Relaxed point defects in TaW2 (Cmcm)

Each is one defect in a periodic cell, named by the atoms that it adds and removes. Nearby atoms may have rearranged, and its site needn't be the most stable one. Unless it was free, the lattice is the bulk crystal's, which may come from another functional.

Cu in place of one Ta atom (CuTa17W36), relaxed in r2SCAN:
54
Lattice="0 0 9.6002 -6.7877 -6.8229 0 6.7877 -6.8229 0" pbc="T T T"
Cu 0 -12.467 0.8
W -2.233 -10.287 0.8
W 2.233 -10.287 0.8
W -4.517 -7.962 0.8
W 0 -7.969 0.8
W 4.517 -7.962 0.8
Ta -2.268 -5.649 0.8
Ta 2.268 -5.649 0.8
W 0 -3.425 0.8
W 0 -10.22 2.386
Ta -2.261 -7.996 2.399
Ta 2.261 -7.996 2.399
W -4.543 -5.687 2.379
W 0 -5.683 2.401
W 4.543 -5.687 2.379
W -2.262 -3.376 2.401
W 2.262 -3.376 2.401
Ta 0 -1.13 2.371
Ta 0 -12.473 3.985
W -2.259 -10.274 3.994
W 2.259 -10.274 3.994
W -4.529 -7.958 3.991
W 0 -7.963 4.001
W 4.529 -7.958 3.991
Ta -2.259 -5.652 4.003
Ta 2.259 -5.652 4.003
W 0 -3.439 4.002
W 0 -10.213 5.6
Ta -2.262 -7.999 5.6
Ta 2.262 -7.999 5.6
W -4.523 -5.684 5.6
W 0 -5.684 5.6
W 4.523 -5.684 5.6
W -2.26 -3.377 5.6
W 2.26 -3.377 5.6
Ta 0 -1.166 5.6
Ta 0 -12.473 7.215
W -2.259 -10.274 7.206
W 2.259 -10.274 7.206
W -4.529 -7.958 7.209
W 0 -7.963 7.199
W 4.529 -7.958 7.209
Ta -2.259 -5.652 7.197
Ta 2.259 -5.652 7.197
W 0 -3.439 7.198
W 0 -10.22 8.814
Ta -2.261 -7.996 8.802
Ta 2.261 -7.996 8.802
W -4.543 -5.687 8.822
W 0 -5.683 8.8
W 4.543 -5.687 8.822
W -2.262 -3.376 8.799
W 2.262 -3.376 8.799
Ta 0 -1.13 8.829

Cu in place of one W atom (CuTa18W35), relaxed in r2SCAN:
54
Lattice="0 0 9.6002 -6.7877 -6.8229 0 6.7877 -6.8229 0" pbc="T T T"
Ta 0 -12.474 0.8
W -2.253 -10.268 0.8
W 2.253 -10.268 0.8
W -4.512 -7.966 0.8
W 4.512 -7.966 0.8
Cu 0 -7.91 0.8
Ta -2.259 -5.656 0.8
Ta 2.259 -5.656 0.8
W 0 -3.449 0.8
W 0 -10.191 2.392
Ta -2.247 -7.998 2.393
Ta 2.247 -7.998 2.393
W -4.524 -5.687 2.4
W 0 -5.68 2.398
W 4.524 -5.687 2.4
W -2.264 -3.378 2.399
W 2.264 -3.378 2.399
Ta 0 -1.173 2.4
Ta 0 -12.48 3.999
W -2.258 -10.266 3.995
W 2.258 -10.266 3.995
W -4.523 -7.963 4
W 0 -7.96 3.986
W 4.523 -7.963 4
Ta -2.259 -5.657 3.994
Ta 2.259 -5.657 3.994
W 0 -3.442 4.001
W 0 -10.204 5.6
Ta -2.257 -7.995 5.6
Ta 2.257 -7.995 5.6
W -4.523 -5.686 5.6
W 0 -5.678 5.6
W 4.523 -5.686 5.6
W -2.265 -3.378 5.6
W 2.265 -3.378 5.6
Ta 0 -1.171 5.6
Ta 0 -12.48 7.201
W -2.258 -10.266 7.205
W 2.258 -10.266 7.205
W -4.523 -7.963 7.2
W 0 -7.96 7.214
W 4.523 -7.963 7.2
Ta -2.259 -5.657 7.207
Ta 2.259 -5.657 7.207
W 0 -3.442 7.199
W 0 -10.191 8.808
Ta -2.247 -7.998 8.807
Ta 2.247 -7.998 8.807
W -4.524 -5.687 8.8
W 0 -5.68 8.802
W 4.524 -5.687 8.8
W -2.264 -3.378 8.801
W 2.264 -3.378 8.801
Ta 0 -1.173 8.8
